Relaxed structures: amorphous Zr73Sr14Ta13 oxide

A learned potential made each cell by melting and quenching, and DFT then relaxed it at 0 K.

A cell of the glass, with its volume free (O65Sr5Ta4Zr25), relaxed in r2SCAN+rVV10:
99
Lattice="10.9159 0 0 0 10.9159 0 0 0 10.9159" pbc="T T T"
O 0.855 2.987 0.084
O 3.324 1.189 0.423
O 9.062 2.143 0.395
O 3.855 4.091 0.41
O 1.053 6.704 0.405
Zr 7.534 6.626 0.483
O 1.616 9.514 0.587
Ta 6.161 9.455 0.643
Sr 3.571 6.804 0.653
O 4.204 9.573 0.707
O 7.849 4.621 0.778
O 8.07 10.096 0.848
O 0.168 0.627 1.1
Zr 5.703 3.877 1.204
Zr 7.52 1.156 1.329
O 5.742 5.911 1.438
O 10.285 8.664 1.435
O 10.589 4.684 1.583
O 5.546 1.852 1.943
O 6.939 8.111 1.881
Zr 0.257 2.42 2.016
Zr 4.119 0.375 2.144
O 8.922 6.591 2.221
Zr 0.119 6.769 2.32
O 5.968 10.378 2.413
Zr 0.767 9.923 2.463
O 2.103 2.63 2.796
O 7.394 3.028 2.768
Zr 8.768 4.529 2.799
O 2.073 5.507 2.795
Zr 8.493 9.25 2.783
O 8.657 0.374 2.97
O 1.59 8.027 2.997
O 4.86 3.972 3.128
O 2.528 10.629 3.191
O 9.974 3.061 3.492
O 0.286 0.761 3.608
Ta 3.079 4.162 3.636
O 10.161 8.707 3.861
Sr 5.84 6.755 4.048
O 4.178 1.333 4.096
Zr 6.001 2.108 4.158
O 0.011 6.21 4.376
O 8.004 5.473 4.495
O 3.844 8.234 4.48
Zr 2.018 1.307 4.697
O 7.717 8.431 4.65
O 3.679 5.632 4.791
Zr 2.108 6.945 4.76
Zr 9.453 1.371 4.859
O 7.294 0.927 5.106
Zr 9.285 7.191 5.188
O 2.492 3.295 5.259
O 5.806 3.433 5.592
O 5.546 9.984 5.821
O 8.897 3.056 5.871
O 0.404 1.616 5.953
Ta 3.828 9.371 5.967
O 9.357 10.606 5.962
O 2.682 10.895 6.082
O 1.919 8.363 6.248
Zr 7.432 4.274 6.425
Zr 7.496 10.103 6.438
O 1.832 5.84 6.601
O 5.978 5.863 6.825
Sr 0.138 3.861 6.892
O 8.983 5.684 6.936
O 9.822 8.064 6.922
Sr 3.937 4.367 7.012
Sr 0.466 10.231 7.139
O 4.191 8.204 7.427
O 7.47 8.166 7.806
O 7.167 0.357 7.956
Zr 2.232 7.171 8.027
O 7.083 3.261 8.168
Ta 9.056 6.984 8.396
Zr 5.747 7.076 8.367
O 4.207 2.622 8.687
O 9.81 2.556 8.848
O 4.427 10.77 8.832
O 0.215 7.012 8.855
Zr 5.814 1.343 8.989
O 1.883 8.97 9.037
O 1.782 4.394 9.074
O 3.84 6.371 9.06
O 1.657 1.051 9.297
O 7.302 5.929 9.317
O 10.319 10.231 9.435
O 9.632 5.125 9.456
Zr 8.264 3.568 9.76
Zr 2.918 10.46 10.043
Zr 10.643 1.194 10.057
Zr 2.825 2.843 10.092
O 9.047 7.663 10.247
Zr 0.414 4.99 10.429
O 6.02 7.926 10.386
Zr 0.132 8.6 10.381
O 6.537 2.683 10.613
O 6.252 0.271 10.709

A cell of the glass, with its volume free (O65Sr5Ta4Zr25), relaxed in r2SCAN+rVV10:
99
Lattice="10.8072 0 0 0 10.8072 0 0 0 10.8072" pbc="T T T"
O 2.84 4.259 0.437
O 5.355 5.221 0.426
Zr 0.723 4.202 0.499
Zr 0.219 7.984 0.636
O 7.28 7.355 0.715
Sr 7.577 4.107 0.829
Zr 9.215 0.754 0.933
Zr 5.3 1.41 0.917
Zr 6.669 9.501 0.986
O 10.651 2.378 1.276
O 3.281 1.597 1.517
Sr 3.605 7.892 1.457
O 7.129 0.741 1.563
O 10.706 9.782 1.561
O 9.781 6.589 1.754
O 4.916 10.312 1.855
Zr 4.027 4.185 2.072
O 5.632 3.013 2.188
O 1.423 7.323 2.188
O 8.234 9.199 2.442
O 0.7 4.516 2.503
Zr 8.033 7.196 2.596
O 5.901 8.208 2.845
O 8.552 3.47 2.911
O 9.356 0.877 3.025
O 4.015 5.933 3.114
O 6.804 5.731 3.201
Zr 10.297 2.896 3.374
Zr 2.73 1.37 3.517
Zr 0.283 6.289 3.498
Zr 9.839 9.841 3.493
O 3.031 3.409 3.597
O 2.906 10.052 3.679
Zr 4.977 9.918 3.912
O 0.833 1.349 4.198
Ta 5.469 6.687 4.195
O 9.558 7.565 4.19
Sr 6.929 2.238 4.288
O 6.77 10.549 4.507
O 4.444 1.16 4.592
O 4.131 8.085 4.674
O 10.5 4.639 4.823
O 0.536 9.433 4.909
O 1.336 7.074 5.139
Sr 2.866 5.088 5.413
O 6.871 7.605 5.376
O 9.548 2.284 5.481
Zr 2.47 8.953 5.528
O 9.11 10.111 5.484
O 7.51 4.41 5.732
O 5.179 5.654 5.735
O 2.21 0.077 6.133
Zr 0.068 0.508 6.105
Zr 7.171 9.511 6.173
O 2.625 2.81 6.272
Ta 9.24 4.027 6.282
Zr 10.258 8.011 6.27
O 4.963 9.961 6.365
Zr 3.934 1.138 6.776
O 9.114 6.023 6.857
Zr 6.891 6.081 7.042
O 5.797 1.86 7.143
O 8.573 8.416 7.364
O 2.959 8.162 7.53
O 0.043 9.659 7.456
O 0.62 1.687 7.656
O 10.747 4.185 7.748
O 0.525 7.006 7.788
Ta 1.779 3.288 7.902
O 8.367 3.289 7.94
O 8.881 0.875 7.974
O 5.925 7.702 8.014
O 2.523 5.083 8.11
O 6.943 10.261 8.106
O 5.619 5.097 8.39
O 3.578 0.011 8.456
Zr 5.05 9.521 8.596
Zr 6.924 1.55 8.724
O 3.386 2.574 8.706
Zr 9.199 9.807 8.828
Zr 9.818 6.01 8.941
Ta 2.194 7.105 8.895
Zr 9.895 2.414 9.079
O 7.793 6.083 9.085
Zr 4.275 4.287 9.567
O 1.086 2.884 9.763
O 3.788 6.516 9.765
O 9.815 7.948 9.817
O 10.411 0.456 9.99
Zr 6.038 6.718 9.955
O 5.75 0.209 10.09
O 5.666 2.781 10.137
Sr 1.985 0.566 10.213
O 0.857 6.099 10.248
O 9.739 4.373 10.255
O 1.905 8.512 10.26
O 8.313 2.058 10.377
O 5.253 8.57 10.479
O 8.253 10.001 10.62

A cell of the glass, with its volume free (O67Sr4Ta6Zr24), relaxed in r2SCAN+rVV10:
101
Lattice="11.0695 0 0 0 11.0695 0 0 0 11.0695" pbc="T T T"
O 6.509 3.138 0.007
O 4.25 0.711 0.068
O 9.095 9.602 0.423
Zr 2.399 1.731 0.475
Zr 3.175 5.213 0.523
O 6.899 0.182 0.73
Zr 10.816 10.749 0.725
O 0.374 1.711 0.755
O 8.941 3.154 1.017
O 4.673 6.742 1.002
Sr 8.905 7.044 1.09
O 6.777 8.582 1.05
O 0.434 8.764 1.196
Zr 11.054 3.788 1.486
O 1.836 10.833 1.525
O 2.178 6.796 1.628
Ta 2.305 8.65 1.552
O 2.168 3.425 1.708
Ta 7.242 3.386 1.756
Zr 5.262 0.314 1.943
O 4.415 4.479 1.968
O 7.216 5.195 2.12
Ta 7.923 9.867 2.064
O 9.229 0.306 2.157
O 10.454 5.485 2.16
O 4.149 9.684 2.403
O 3.47 1.287 2.497
O 5.787 2.376 2.749
Zr 5.468 6.203 2.774
O 8.92 8.607 3.029
O 6.579 10.552 3.237
O 11.024 2.878 3.372
Zr 3.66 3.178 3.362
Ta 2.165 0 3.502
O 8.029 2.727 3.543
O 2.013 9.054 3.507
Sr 0.166 7.338 3.57
O 3.791 6.962 3.702
O 0.342 0.132 3.818
Zr 9.704 1.289 3.839
O 6.197 7.754 3.807
O 5.117 4.639 4.342
O 2.328 4.333 4.446
Zr 4.545 8.827 4.439
O 2.245 1.742 4.555
Ta 6.545 3.126 4.812
O 3.414 10.642 4.962
O 8.855 10.996 5.072
O 4.793 2.263 5.156
Zr 0.8 3.167 5.297
Zr 3.423 5.852 5.336
Sr 7.96 8.602 5.338
O 7.47 4.647 5.468
O 10.031 2.275 5.713
O 10.642 4.796 5.725
O 1.607 6.671 5.67
O 5.812 9.708 5.719
O 10.17 7.694 5.829
O 7.373 2.199 6.203
O 4.213 7.535 6.261
Zr 3.532 1.222 6.367
Zr 8.867 3.934 6.744
Ta 0.077 6.471 6.762
Zr 8.827 0.642 6.912
O 1.966 2.43 6.927
O 3.941 4.875 7.07
O 6.624 7.344 7.388
O 10.636 0.157 7.605
O 3.936 10.717 7.625
O 9.53 5.696 7.736
Zr 5.565 9.477 7.659
O 7.623 10.291 7.743
O 1.06 4.663 7.986
O 4.365 2.315 8.094
O 9.339 2.371 8.076
Zr 4.857 6.406 8.095
O 7.611 4.258 8.472
O 0.509 7.19 8.502
Zr 2.828 3.717 8.578
O 4.307 8.18 8.783
Sr 2.034 9.208 8.788
Zr 7.931 6.59 8.86
Zr 11.046 1.401 9.142
O 7.102 1.384 9.245
O 3.482 5.57 9.542
O 8.293 8.364 9.488
O 1.857 2.099 9.565
Zr 11.003 5.343 9.562
O 5.897 9.921 9.72
Zr 5.252 1.867 9.848
O 6.1 6.506 9.814
Zr 8.383 2.959 9.868
O 10.44 3.393 9.973
Zr 7.869 10.395 9.955
O 0.743 10.758 10.067
O 9.399 0.818 10.256
O 9.148 5.678 10.317
O 3.754 3.273 10.57
Zr 5.246 8.198 10.759
O 3.264 8.859 10.997
O 1.169 4.964 11.051

A cell of the glass, with its volume free (O65Sr5Ta4Zr25), relaxed in r2SCAN+rVV10:
99
Lattice="11.0047 0 0 0 11.0047 0 0 0 11.0047" pbc="T T T"
Zr 9.769 2.735 0.292
O 5.19 6.48 0.294
Ta 4.321 1.545 0.404
O 9.95 10.096 0.409
O 1.535 10.19 0.553
Zr 0.869 6.15 0.746
O 8.036 1.767 0.801
O 9.01 4.508 0.851
O 2.769 5.058 1.086
O 10.03 6.898 1.224
Zr 8.725 8.543 1.171
Zr 1.828 3.193 1.423
O 5.553 0.519 1.511
O 0.248 1.799 1.51
O 5.034 3.313 1.472
O 3.987 8.868 1.493
Zr 3.71 6.825 1.748
O 3.031 1.67 1.952
Zr 0.227 10.759 2.07
O 0.559 4.755 2.34
O 1.632 7.26 2.271
Zr 7.323 0.898 2.442
O 7.748 9.909 2.417
Zr 9.102 5.408 2.569
O 7.863 7.203 2.589
O 10.244 9.067 2.932
O 7.077 4.737 2.951
O 9.381 0.786 3.131
O 4.77 5.775 3.14
Ta 5.413 3.743 3.208
O 1.519 10.122 3.394
O 9.688 3.704 3.543
Sr 3.995 10.341 3.628
O 6.334 2.158 3.755
Zr 6.395 6.743 3.89
Zr 1.086 8.156 3.977
O 3.145 8.139 4.131
O 10.289 6.527 4.162
O 3.879 3.514 4.298
Zr 8.796 9.795 4.273
Zr 0.592 4.779 4.42
O 5.95 8.556 4.404
O 1.153 2.804 4.542
Zr 10.099 2.052 4.639
O 1.78 6.221 5.05
O 7.219 10.867 5.016
O 10.238 10.852 5.229
O 7.455 5.852 5.348
O 8.448 2.451 5.626
O 8.48 8.363 5.632
Zr 2.965 2.378 5.752
O 2.263 0.461 5.858
O 10.265 4.541 5.92
O 5.012 6.125 5.894
O 4.669 1.345 6.037
Zr 9.283 6.371 6.012
Zr 3.378 7.293 5.971
O 1.12 8.685 6.168
Zr 6.696 1.466 6.284
Zr 6.427 9.052 6.396
O 4.388 8.954 6.529
O 6.113 3.58 6.61
Zr 0.575 10.841 6.696
O 10.783 1.811 6.794
Ta 6.357 5.323 7.071
Zr 9.268 3.056 7.51
O 6.326 10.681 7.531
O 2.626 3.184 7.55
O 8.302 5.079 7.572
O 10.054 6.928 7.743
O 6.698 7.511 7.715
O 2.515 6.762 7.764
Sr 3.866 10.831 7.916
O 7.84 1.714 7.959
Zr 0.859 7.811 8.13
O 10.624 9.708 8.247
O 10.935 4.085 8.355
O 1.528 0.68 8.506
O 5.636 5.404 8.822
Zr 1.225 2.693 8.963
O 1.902 9.214 9.223
Zr 9.592 5.539 9.34
O 8.823 3.578 9.588
Sr 3.373 5.265 9.551
O 4.635 8.735 9.604
Sr 7.233 0.305 9.796
O 10.556 1.528 9.793
O 0.319 6.614 9.822
Zr 6.282 7.448 9.807
Zr 0.347 10.603 9.876
O 5.531 2.144 10.128
O 7.993 6.368 10.154
O 3.763 0.028 10.43
O 2.727 2.687 10.545
O 7.38 8.912 10.72
Ta 3.204 9.149 10.776
O 0.539 3.979 10.854
Sr 6.712 4.215 10.864
O 2.566 7.291 10.933

A cell of the glass, with its volume free (O65Sr5Ta4Zr25), relaxed in r2SCAN+rVV10:
99
Lattice="10.9201 0 0 0 10.9201 0 0 0 10.9201" pbc="T T T"
O 4.197 2.835 0.071
Zr 8.802 2.397 0.157
Sr 4.119 9.547 0.235
O 7.356 0.626 0.274
O 2.562 4.92 0.435
O 9.882 0.751 0.528
O 1.551 2.643 0.557
O 6.75 3.209 0.649
Ta 5.665 1.571 0.695
O 2.21 7.807 0.66
O 9.624 4.094 0.775
Zr 8.93 9.946 0.794
O 10.719 8.818 0.947
Zr 3.76 6.406 0.973
O 6.221 5.742 1.314
O 0.433 5.762 1.5
Sr 0.991 0.278 1.686
O 5.307 0.076 1.782
Zr 2.987 3.294 1.817
O 7.761 8.589 1.961
Ta 0.811 7.475 2.096
O 4.748 7.973 2.059
O 4.919 2.397 2.454
O 4.276 4.849 2.464
Zr 6.354 4.006 2.62
O 7.984 2.597 2.714
Zr 6.468 7.221 2.696
O 3.029 9.981 2.732
O 9.426 10.515 2.799
O 2.631 6.627 2.862
O 2.486 1.624 2.966
O 10.029 7.255 3.127
Sr 9.789 4.733 3.158
O 10.74 2.383 3.348
Zr 4.204 0.564 3.48
O 7.373 5.433 3.645
O 2.162 3.976 3.738
O 1.286 8.431 3.802
Zr 8.892 8.794 3.831
Zr 9.095 1.371 3.947
Zr 3.495 8.409 3.866
Ta 3.524 5.195 4.369
O 4.899 6.742 4.38
O 5.099 9.75 4.353
O 7.315 7.774 4.614
Zr 1.293 2.065 4.73
O 5.342 4.214 4.702
O 5.511 1.347 4.953
O 8.256 10.577 5.055
O 10.796 0.663 5.314
O 2.903 0.918 5.403
O 8.41 2.566 5.404
O 2.418 6.357 5.383
O 10.103 8.703 5.405
Zr 6.566 5.89 5.639
Zr 1.046 7.975 5.803
O 2.903 8.91 5.843
Zr 6.273 10.543 5.842
O 3.388 4.175 6.194
Zr 4.843 2.628 6.429
O 0.854 3.192 6.388
O 8.269 5.359 6.418
O 0.28 6.192 6.584
Zr 9.748 10.224 6.706
O 4.854 9.982 7.142
Zr 2.799 10.599 7.146
O 6.528 1.328 7.245
Zr 7.975 3.016 7.234
O 0.798 9.56 7.186
O 6.117 4.02 7.269
Zr 1.89 5.102 7.313
O 6.095 7.197 7.267
O 7.663 9.917 7.386
O 9.549 1.187 7.641
O 3.788 1.671 7.83
O 9.724 3.88 7.827
Zr 9.623 5.95 7.921
O 9.536 8.062 7.886
Ta 0.124 2.344 8.039
O 2.821 6.675 8.008
O 1.397 0.94 8.272
Zr 4.393 7.995 8.265
Zr 7.604 8.151 8.616
O 1.737 3.597 8.843
O 3.016 9.345 8.805
Zr 6.906 0.237 9.038
O 8.03 6.27 9.212
O 7.735 2.32 9.272
O 0.261 5.803 9.272
O 5.974 9.14 9.382
Sr 0.885 8.334 9.516
Zr 2.851 1.828 9.743
O 10.506 2.664 9.828
Sr 6.15 4.884 9.826
O 8.482 9.678 9.777
O 5.116 0.774 9.938
O 4.588 6.936 10.065
O 2.471 0.267 10.753
Zr 0.566 4.386 10.762

A cell of the glass, with its volume free (O65Sr5Ta4Zr25), relaxed in r2SCAN+rVV10:
99
Lattice="10.9592 0 0 0 10.9592 0 0 0 10.9592" pbc="T T T"
O 0.635 4.538 0.243
O 3.521 9.111 0.204
O 10.623 2.188 0.326
O 6.507 6.253 0.461
O 8.824 0.053 0.727
O 5.754 3.382 0.693
Zr 5.024 7.799 0.685
O 0.532 10.299 0.84
O 5.073 0.4 0.888
O 2.251 1.435 0.921
O 2.994 3.928 0.894
Ta 7.272 4.592 1.025
O 9.072 5.436 1.126
O 1.419 7.375 1.086
O 8.536 8.349 1.314
Zr 4.148 2.351 1.452
Zr 10.269 7.177 1.516
O 8.286 2.95 1.654
Zr 2.052 5.547 1.727
Zr 10.29 3.647 1.802
O 4.131 6.269 1.772
Zr 9.03 10.059 2.522
Zr 1.432 0.551 2.588
O 0.148 5.542 2.602
O 4.898 8.905 2.575
O 3.556 0.829 2.928
O 6.095 1.644 2.922
O 0.702 2.604 2.888
O 6.689 4.698 2.895
Ta 5.288 10.747 2.88
O 7.117 10.231 3.011
O 10.285 8.481 3.097
O 10.444 0.398 3.406
O 4.073 3.218 3.441
Zr 4.604 5.179 3.432
O 1.655 9.811 3.649
Zr 7.485 2.859 3.679
O 2.633 5.577 3.684
O 9.476 3.534 3.826
Sr 3.031 7.993 4.551
O 5.286 6.456 4.737
O 1.802 1.381 4.778
Zr 10.777 2.144 4.806
Sr 6.812 8.631 4.843
O 4.888 10.856 4.801
Zr 3.715 1.811 4.938
Zr 0.034 9.481 4.898
O 8.96 9.93 4.892
Sr 10.251 5.658 4.974
O 6.432 3.751 5.217
O 8.129 6.684 5.166
O 0.622 7.586 5.347
O 8.304 1.904 5.444
O 0.522 3.659 5.883
Zr 6.77 5.629 5.935
O 10.738 0.555 6.338
O 3.465 3.425 6.272
O 4.602 8.686 6.309
O 5.572 1.729 6.553
O 1.681 9.497 6.57
O 2.771 6.471 6.749
O 7.005 10.046 6.831
Ta 7.272 2.72 6.928
Zr 1.926 4.649 6.966
O 9.961 8.906 6.999
Zr 5.11 10.54 7.01
Zr 8.88 10.623 7
O 3.284 0.869 7.138
O 8.083 4.461 7.155
Zr 0.668 7.845 7.416
O 5.754 6.423 7.492
O 0.256 5.841 7.556
Zr 1.407 0.189 7.708
Zr 4.035 7.562 7.94
O 8.222 1.61 8.075
Zr 4.216 2.54 8.15
O 5.851 3.697 8.262
O 2.458 3.76 8.698
O 4.508 9.435 8.687
O 5.469 0.714 8.896
O 2.135 7.81 8.927
O 0.609 1.596 9.039
O 0.368 9.852 9.026
O 7.894 6.973 9.185
O 8.808 10.297 9.193
Zr 6.369 5.66 9.286
Sr 9.795 5.326 9.432
O 2.473 10.729 9.594
O 4.66 6.748 9.783
O 3.758 1.96 10.091
O 7.693 4.22 10.102
Ta 4.244 10.766 10.135
Zr 8.228 8.66 10.268
Zr 10.403 0.32 10.374
Sr 7.225 1.589 10.503
Zr 1.637 2.827 10.496
O 10.335 7.764 10.466
Zr 1.52 8.868 10.539
O 6.3 9.112 10.741
